Relaxed structures from a DFT study of Sb on Si's site next to a vacancy of Si in Si (Fd-3m)

They can include metastable forms, forms that only their symmetry keeps from distorting, and reference structures, such as a clean host or a free molecule. Many lattices were held, and may come from another functional. Learned potentials proposed many of the starting structures, and made any amorphous part.

A supercell with the defect (1 Sb and 214 Si atoms, charge -2, net moment 1 μB), relaxed in HSE06:
215
Lattice="16.3327 0 0 0 0 16.3327 0 -16.3327 0" pbc="T T T"
Si 0.733 -4.682 0.599
Si 14.373 -1.989 0.599
Si 6.138 -15.656 0.693
Si 0.666 -15.629 0.684
Si 11.572 -15.648 0.68
Si 3.399 -12.917 0.693
Si 8.847 -12.927 0.68
Si 14.29 -12.928 0.681
Si 0.682 -10.204 0.678
Si 6.128 -10.208 0.681
Si 11.578 -10.195 0.674
Si 3.407 -7.483 0.68
Si 8.86 -7.477 0.674
Si 14.314 -7.453 0.658
Si 6.126 -4.764 0.681
Si 11.602 -4.741 0.658
Si 3.425 -2.057 0.684
Si 8.85 -2.041 0.677
Si 4.765 -14.29 2.043
Si 10.208 -14.292 2.044
Si 7.484 -11.571 2.047
Si 12.933 -11.561 2.038
Si 4.763 -8.847 2.044
Si 10.214 -8.842 2.039
Si 15.659 -8.828 2.029
Si 2.041 -6.084 2.001
Si 7.494 -6.121 2.038
Si 12.944 -6.111 2.028
Si 10.227 -3.396 2.029
Si 15.678 -3.378 1.993
Si 2.047 -0.676 2.02
Si 12.971 -0.681 2.002
Si 15.656 -14.278 2.055
Si 2.043 -11.558 2.052
Si 4.777 -3.399 2.055
Si 7.497 -0.68 2.052
Si 3.399 -15.655 3.399
Si 8.849 -15.651 3.412
Si 14.292 -15.648 3.4
Si 0.679 -12.919 3.414
Si 6.121 -12.933 3.411
Si 11.571 -12.925 3.401
Si 3.404 -10.206 3.412
Si 8.849 -10.206 3.402
Si 14.298 -10.195 3.394
Si 0.694 -7.464 3.381
Si 6.13 -7.484 3.401
Si 11.579 -7.476 3.392
Si 3.407 -4.763 3.399
Si 8.86 -4.757 3.394
Si 14.314 -4.741 3.37
Si 0.689 -2.033 3.389
Si 6.135 -2.043 3.413
Si 11.591 -2.029 3.381
Si 15.659 -6.112 4.745
Si 12.943 -3.396 4.745
Si 2.041 -14.294 4.767
Si 7.478 -14.297 4.777
Si 12.927 -14.292 4.763
Si 4.757 -11.577 4.777
Si 10.206 -11.57 4.766
Si 15.651 -11.559 4.766
Si 2.04 -8.842 4.759
Si 7.485 -8.849 4.766
Si 12.932 -8.841 4.757
Si 4.763 -6.127 4.764
Si 10.214 -6.122 4.758
Si 2.042 -3.399 4.758
Si 7.496 -3.404 4.766
Si 4.761 -0.682 4.767
Si 10.213 -0.683 4.759
Si 15.656 -0.68 4.758
Si 0.68 -15.656 6.13
Si 6.112 -15.658 6.143
Si 11.559 -15.651 6.122
Si 3.396 -12.943 6.143
Si 8.841 -12.932 6.13
Si 14.291 -12.928 6.124
Si 0.683 -10.212 6.129
Si 6.122 -10.214 6.131
Si 11.569 -10.206 6.123
Si 3.404 -7.495 6.123
Si 8.849 -7.485 6.122
Si 14.298 -7.477 6.112
Si 0.682 -4.761 6.121
Si 6.127 -4.764 6.125
Si 11.578 -4.757 6.112
Si 3.399 -2.042 6.13
Si 8.843 -2.039 6.129
Si 14.294 -2.04 6.121
Si 4.742 -14.314 7.518
Si 10.195 -14.298 7.494
Si 15.648 -14.292 7.489
Si 2.029 -11.59 7.506
Si 7.476 -11.579 7.496
Si 12.925 -11.571 7.488
Si 4.757 -8.86 7.494
Si 10.206 -8.849 7.487
Si 15.651 -8.849 7.476
Si 2.043 -6.135 7.475
Si 7.484 -6.13 7.488
Si 12.933 -6.121 7.477
Si 4.763 -3.407 7.489
Si 10.206 -3.404 7.476
Si 15.655 -3.399 7.489
Si 2.033 -0.689 7.499
Si 7.464 -0.694 7.507
Si 12.919 -0.68 7.474
Si 14.278 -15.656 8.833
Si 8.841 -10.214 8.849
Si 14.291 -10.208 8.844
Si 0.68 -7.497 8.836
Si 11.571 -7.484 8.842
Si 3.399 -4.777 8.833
Si 8.847 -4.763 8.844
Si 14.29 -4.764 8.845
Si 11.558 -2.043 8.836
Si 3.377 -15.677 8.895
Si 8.828 -15.659 8.86
Si 0.681 -12.969 8.886
Si 6.111 -12.944 8.861
Si 11.56 -12.934 8.851
Si 3.397 -10.226 8.859
Si 6.121 -7.494 8.85
Si 0.675 -2.046 8.868
Si 6.085 -2.041 8.887
Si 7.453 -14.314 10.23
Si 12.929 -14.29 10.207
Si 4.742 -11.601 10.23
Si 10.195 -11.577 10.214
Si 15.648 -11.572 10.209
Si 2.041 -8.851 10.211
Si 7.478 -8.86 10.214
Si 12.927 -8.847 10.208
Si 4.765 -6.127 10.207
Si 10.208 -6.127 10.208
Si 15.656 -6.139 10.195
Si 2.057 -3.426 10.204
Si 7.483 -3.407 10.209
Si 12.916 -3.399 10.195
Si 10.205 -0.682 10.211
Si 15.629 -0.664 10.203
Si 1.99 -14.371 10.288
Si 4.682 -0.733 10.29
Si 0.665 -4.769 11.546
Si 14.287 -2.056 11.546
Si 6.076 -15.677 11.594
Si 11.572 -15.656 11.572
Si 3.378 -12.978 11.594
Si 8.828 -12.943 11.575
Si 14.278 -12.916 11.572
Si 0.68 -10.213 11.573
Si 6.112 -10.227 11.575
Si 11.559 -10.206 11.568
Si 3.399 -7.483 11.572
Si 8.849 -7.496 11.568
Si 14.292 -7.483 11.565
Si 6.138 -4.777 11.573
Si 11.572 -4.763 11.565
Si 8.841 -2.042 11.573
Si 0.635 -15.76 11.677
Si 3.292 -2.087 11.68
Si 10.205 -14.294 12.932
Si 15.629 -14.286 12.914
Si 2.033 -11.583 12.939
Si 7.464 -11.591 12.943
Si 12.919 -11.558 12.929
Si 4.761 -8.851 12.931
Si 10.212 -8.842 12.932
Si 15.656 -8.841 12.929
Si 2.047 -6.103 12.925
Si 7.497 -6.135 12.929
Si 12.97 -6.085 12.931
Si 4.768 -3.426 12.915
Si 10.213 -3.399 12.929
Si 15.762 -3.293 12.884
Si 7.472 -0.69 12.939
Si 12.952 -0.676 12.925
Si 4.682 -14.373 12.982
Sb 1.361 -1.36 13.608
Si 14.372 -4.683 14.239
Si 3.292 -15.763 14.336
Si 8.841 -15.656 14.292
Si 14.287 -15.629 14.306
Si 0.675 -12.951 14.296
Si 6.085 -12.97 14.29
Si 11.558 -12.919 14.292
Si 3.399 -10.213 14.292
Si 8.843 -10.213 14.289
Si 14.294 -10.204 14.29
Si 0.689 -7.472 14.282
Si 6.136 -7.497 14.292
Si 11.591 -7.464 14.279
Si 3.425 -4.768 14.307
Si 8.85 -4.761 14.29
Si 6.103 -2.047 14.296
Si 11.582 -2.033 14.282
Si 2.086 -3.292 15.541
Si 15.764 -0.636 15.541
Si 12.917 -14.278 15.648
Si 15.655 -11.572 15.649
Si 2.042 -8.841 15.649
Si 12.943 -8.828 15.646
Si 4.777 -6.138 15.649
Si 10.227 -6.112 15.646
Si 15.678 -6.076 15.627
Si 7.483 -3.399 15.649
Si 12.979 -3.377 15.627
Si 10.213 -0.68 15.649
Si 2.057 -14.287 15.675
Si 7.483 -14.292 15.656
Si 4.763 -11.572 15.656
Si 10.206 -11.56 15.654
Si 7.496 -8.849 15.653
Si 4.767 -0.665 15.675
